Relaxed structures from a DFT study of Cu on Ir's site at the 1/2⟨110⟩ edge dislocation in Ir (Fm-3m)

They can include metastable forms and reference structures, such as a clean host or a free molecule. Learned potentials proposed many of the starting structures, and made any amorphous part.

The defect in the perfect supercell (CuIr287), relaxed in PBEsol with the first 48 atoms held:
288
Lattice="21.6691 0 0 10.8345 19.9043 0 0 0 9.383" pbc="T T T"
Ir 5.417 6.635 0
Ir 8.126 6.635 0
Ir 10.835 6.635 0
Ir 13.543 6.635 0
Ir 9.48 2.212 0.782
Ir 17.606 8.846 0.782
Ir 20.315 8.846 0.782
Ir 23.023 8.846 0.782
Ir 20.315 15.481 0.782
Ir 8.126 4.423 1.564
Ir 10.835 4.423 1.564
Ir 18.96 11.058 1.564
Ir 21.669 11.058 1.564
Ir 9.48 0 2.346
Ir 6.772 6.635 2.346
Ir 9.48 6.635 2.346
Ir 12.189 6.635 2.346
Ir 20.315 13.27 2.346
Ir 16.252 8.846 3.128
Ir 18.96 8.846 3.128
Ir 21.669 8.846 3.128
Ir 24.378 8.846 3.128
Ir 9.48 4.423 3.91
Ir 20.315 11.058 3.91
Ir 5.417 6.635 4.692
Ir 8.126 6.635 4.692
Ir 10.835 6.635 4.692
Ir 13.543 6.635 4.692
Ir 9.48 2.212 5.473
Ir 17.606 8.846 5.473
Ir 20.315 8.846 5.473
Ir 23.023 8.846 5.473
Ir 20.315 15.481 5.473
Ir 8.126 4.423 6.255
Ir 10.835 4.423 6.255
Ir 18.96 11.058 6.255
Ir 21.669 11.058 6.255
Ir 9.48 0 7.037
Ir 6.772 6.635 7.037
Ir 9.48 6.635 7.037
Ir 12.189 6.635 7.037
Ir 20.315 13.27 7.037
Ir 16.252 8.846 7.819
Ir 18.96 8.846 7.819
Ir 21.669 8.846 7.819
Ir 24.378 8.846 7.819
Ir 9.48 4.423 8.601
Ir 20.315 11.058 8.601
Ir 0 0 0
Ir 5.417 0.001 0.001
Ir 8.126 -0.001 -0.001
Ir 10.835 -0.001 -0.001
Ir 13.543 0.001 0.001
Ir 16.252 6.634 0.001
Ir 18.961 6.634 0.001
Ir 21.669 6.634 0.001
Ir 24.378 6.634 0.001
Ir 8.128 13.271 0
Ir 10.832 13.271 -0.001
Ir 16.251 13.27 0.001
Ir 18.961 13.27 -0.001
Ir 21.669 13.27 0
Ir 24.378 13.27 0
Ir 27.089 13.272 -0.001
Ir 13.54 19.902 0.002
Ir 27.089 19.902 0.002
Ir 1.352 2.208 0.781
Ir 4.064 2.212 0.782
Ir 6.771 2.211 0.782
Ir 12.189 2.211 0.783
Ir 14.897 2.212 0.783
Ir 17.609 2.208 0.78
Ir 20.315 2.21 0.78
Ir 6.772 8.847 0.782
Ir 9.48 8.846 0.781
Ir 12.189 8.847 0.782
Ir 14.898 8.845 0.782
Ir 25.732 8.846 0.782
Ir 9.48 15.484 0.782
Ir 12.18 15.488 0.776
Ir 14.895 15.483 0.781
Ir 17.606 15.481 0.782
Ir 23.024 15.481 0.782
Ir 25.735 15.483 0.781
Ir 28.451 15.488 0.777
Ir 2.704 4.415 1.562
Ir 5.417 4.424 1.564
Ir 13.544 4.424 1.564
Ir 16.256 4.415 1.562
Ir 18.962 4.424 1.565
Ir 21.668 4.424 1.565
Ir 8.126 11.057 1.563
Ir 10.835 11.057 1.563
Ir 13.543 11.059 1.563
Ir 16.251 11.058 1.564
Ir 24.378 11.058 1.564
Ir 27.087 11.059 1.563
Ir 10.832 17.692 1.559
Ir 13.536 17.694 1.57
Ir 16.252 17.693 1.566
Ir 18.96 17.692 1.564
Ir 21.669 17.693 1.564
Ir 24.378 17.693 1.566
Ir 27.093 17.695 1.572
Ir 29.797 17.693 1.562
Ir 1.354 -0.001 2.343
Ir 4.062 0 2.345
Ir 6.772 0 2.346
Ir 12.189 0 2.345
Ir 14.899 0 2.345
Ir 17.606 0 2.343
Ir 4.063 6.634 2.346
Ir 14.898 6.634 2.346
Ir 17.606 6.633 2.346
Ir 20.315 6.633 2.347
Ir 23.024 6.633 2.346
Ir 9.48 13.274 2.344
Ir 12.188 13.272 2.345
Ir 14.897 13.27 2.345
Ir 17.606 13.27 2.345
Ir 23.024 13.269 2.345
Ir 25.734 13.27 2.346
Ir 28.442 13.272 2.345
Ir 31.149 19.896 2.337
Ir 2.71 2.211 3.13
Ir 5.417 2.211 3.128
Ir 8.126 2.212 3.128
Ir 10.834 2.212 3.128
Ir 13.543 2.211 3.128
Ir 16.251 2.211 3.13
Ir 18.961 2.21 3.125
Ir 21.669 2.21 3.125
Ir 5.418 8.848 3.128
Ir 8.127 8.847 3.127
Ir 10.834 8.847 3.127
Ir 13.542 8.848 3.128
Ir 10.832 15.484 3.129
Ir 13.542 15.481 3.125
Ir 16.251 15.481 3.127
Ir 18.96 15.481 3.127
Ir 21.669 15.481 3.128
Ir 24.378 15.481 3.127
Ir 27.087 15.482 3.126
Ir 29.798 15.483 3.13
Ir 4.063 4.422 3.909
Ir 6.771 4.423 3.91
Ir 12.189 4.423 3.91
Ir 14.898 4.422 3.909
Ir 17.606 4.423 3.911
Ir 20.315 4.414 3.915
Ir 23.024 4.423 3.911
Ir 6.771 11.058 3.908
Ir 9.48 11.066 3.905
Ir 12.189 11.058 3.909
Ir 14.897 11.059 3.91
Ir 17.606 11.059 3.91
Ir 23.024 11.058 3.909
Ir 25.732 11.059 3.91
Ir 12.185 17.693 3.911
Ir 14.899 17.693 3.91
Ir 17.605 17.693 3.909
Ir 20.315 17.693 3.91
Ir 23.024 17.692 3.91
Ir 25.73 17.692 3.909
Ir 28.445 17.693 3.909
Ir 31.149 17.693 3.91
Ir 2.708 -0.001 4.693
Ir 5.417 0 4.692
Ir 8.126 0.001 4.692
Ir 10.835 0 4.692
Ir 13.544 0 4.692
Ir 16.253 0 4.694
Ir 16.253 6.633 4.691
Ir 18.961 6.634 4.692
Ir 21.669 6.634 4.692
Ir 24.377 6.633 4.691
Ir 8.126 13.271 4.694
Ir 10.834 13.271 4.695
Ir 13.544 13.27 4.689
Ir 16.252 13.27 4.692
Ir 18.961 13.27 4.691
Ir 21.669 13.269 4.691
Ir 24.378 13.27 4.691
Ir 27.085 13.27 4.689
Ir 10.832 19.902 4.689
Ir 29.797 19.901 4.69
Ir 1.353 2.209 5.474
Ir 4.061 2.211 5.474
Ir 6.771 2.212 5.474
Ir 12.189 2.211 5.474
Ir 14.898 2.211 5.474
Ir 17.607 2.209 5.474
Ir 20.315 2.207 5.476
Ir 6.771 8.848 5.473
Ir 9.48 8.848 5.472
Ir 12.189 8.848 5.473
Ir 14.897 8.847 5.473
Ir 25.732 8.847 5.473
Ir 9.481 15.489 5.482
Ir 12.189 15.481 5.476
Ir 14.896 15.481 5.474
Ir 17.606 15.481 5.474
Ir 23.023 15.481 5.474
Ir 25.733 15.481 5.474
Ir 28.441 15.482 5.477
Ir 13.537 17.691 6.248
Ir 27.094 17.691 6.25
Ir 2.708 4.422 6.257
Ir 5.417 4.423 6.255
Ir 13.544 4.423 6.255
Ir 16.252 4.422 6.256
Ir 18.96 4.423 6.256
Ir 21.669 4.424 6.256
Ir 8.127 11.057 6.254
Ir 10.834 11.057 6.254
Ir 13.539 11.066 6.258
Ir 16.251 11.057 6.255
Ir 24.378 11.057 6.255
Ir 27.091 11.066 6.258
Ir 10.833 17.693 6.257
Ir 16.252 17.693 6.253
Ir 18.961 17.692 6.255
Ir 21.67 17.693 6.255
Ir 24.378 17.693 6.254
Ir 29.798 17.693 6.261
Ir 4.06 -0.002 7.039
Ir 6.771 0 7.037
Ir 12.189 0 7.037
Ir 4.063 6.635 7.037
Ir 14.897 6.636 7.038
Ir 17.606 6.634 7.037
Ir 20.315 6.635 7.038
Ir 23.023 6.634 7.037
Ir 9.48 13.271 7.039
Ir 12.186 13.273 7.039
Ir 14.899 13.27 7.037
Ir 17.606 13.27 7.037
Ir 23.024 13.27 7.037
Ir 25.731 13.27 7.037
Ir 28.443 13.273 7.038
Ir 12.179 19.897 7.043
Ir 25.735 19.902 7.038
Ir 28.45 19.898 7.044
Ir 31.15 19.901 7.038
Ir 2.707 2.209 7.82
Ir 5.417 2.211 7.819
Ir 8.126 2.211 7.819
Ir 10.834 2.211 7.82
Ir 13.544 2.211 7.819
Ir 16.254 2.209 7.82
Ir 18.963 2.209 7.82
Ir 21.667 2.21 7.82
Ir 5.417 8.847 7.819
Ir 8.126 8.847 7.818
Ir 10.834 8.847 7.819
Ir 13.543 8.847 7.818
Ir 10.832 15.484 7.821
Ir 13.541 15.483 7.818
Ir 16.252 15.48 7.818
Ir 18.96 15.483 7.82
Ir 21.669 15.482 7.82
Ir 24.378 15.48 7.819
Ir 27.089 15.484 7.818
Ir 29.795 15.481 7.82
Ir 4.063 4.422 8.601
Ir 6.771 4.423 8.601
Ir 12.189 4.423 8.601
Ir 14.898 4.423 8.601
Ir 17.607 4.424 8.601
Ir 20.315 4.42 8.602
Ir 23.023 4.424 8.601
Ir 6.772 11.057 8.601
Ir 9.48 11.06 8.6
Ir 12.188 11.057 8.601
Ir 14.897 11.058 8.602
Ir 17.606 11.058 8.601
Ir 23.024 11.058 8.601
Ir 25.732 11.059 8.602
Ir 12.187 17.692 8.601
Ir 14.892 17.693 8.6
Ir 17.595 17.693 8.601
Ir 20.315 17.693 8.601
Ir 23.035 17.692 8.601
Ir 25.738 17.693 8.602
Ir 28.443 17.693 8.602
Cu 31.15 17.692 8.601
Ir 13.541 13.272 9.382
Ir 29.797 19.901 9.382
